Relaxed structures from a DFT study of a free-standing (010) film of 4 cation layers cut from polar orthorhombic (Pca21) ZrO2; polar axis c, bare

They can include metastable forms, forms that only their symmetry keeps from distorting, and reference structures, such as a clean host or a free molecule. Many lattices were held, and may come from another functional. Learned potentials proposed many of the starting structures, and made any amorphous part.

A film (16 O and 8 Zr atoms), relaxed in r2SCAN+rVV10:
24
Lattice="5.0847 0 0 0 5.2732 0 0 0 23.2" pbc="T T F"
O 4.538 0.822 6.979
O 1.996 1.811 6.979
Zr 1.113 0.343 7.972
Zr 3.656 2.289 7.972
O 4.963 3.85 8.794
O 2.421 4.055 8.794
O 2.482 1.296 9.406
O 5.025 1.336 9.406
Zr 1.183 2.876 10.24
Zr 3.726 5.03 10.24
O 3.105 3.289 11.182
O 0.562 4.616 11.182
O 3.105 0.653 12.017
O 0.562 1.98 12.017
Zr 1.184 0.24 12.96
Zr 3.726 2.394 12.96
O 2.483 3.933 13.794
O 5.025 3.973 13.794
O 4.964 1.214 14.406
O 2.421 1.419 14.405
Zr 1.114 2.981 15.227
Zr 3.657 4.926 15.227
O 4.54 3.46 16.221
O 1.997 4.448 16.22

A film (16 O and 8 Zr atoms), relaxed in r2SCAN+rVV10:
24
Lattice="5.0847 0 0 0 5.2732 0 0 0 23.3" pbc="T T F"
O 4.538 0.829 7.015
O 1.995 1.818 7.016
Zr 1.113 0.351 8.009
Zr 3.655 2.296 8.009
O 4.964 3.856 8.83
O 2.421 4.064 8.831
O 2.48 1.304 9.442
O 5.022 1.342 9.442
Zr 1.181 2.883 10.276
Zr 3.723 5.036 10.276
O 3.102 3.296 11.221
O 0.559 4.623 11.221
O 3.094 0.655 12.048
O 0.551 1.991 12.048
Zr 1.172 0.248 12.998
Zr 3.714 2.398 12.998
O 2.386 3.941 13.828
O 4.929 3.979 13.827
O 2.474 1.316 14.452
O 5.017 1.331 14.452
Zr 1.213 2.979 15.27
Zr 3.756 4.94 15.27
O 2.823 3.508 16.285
O 0.281 4.411 16.284
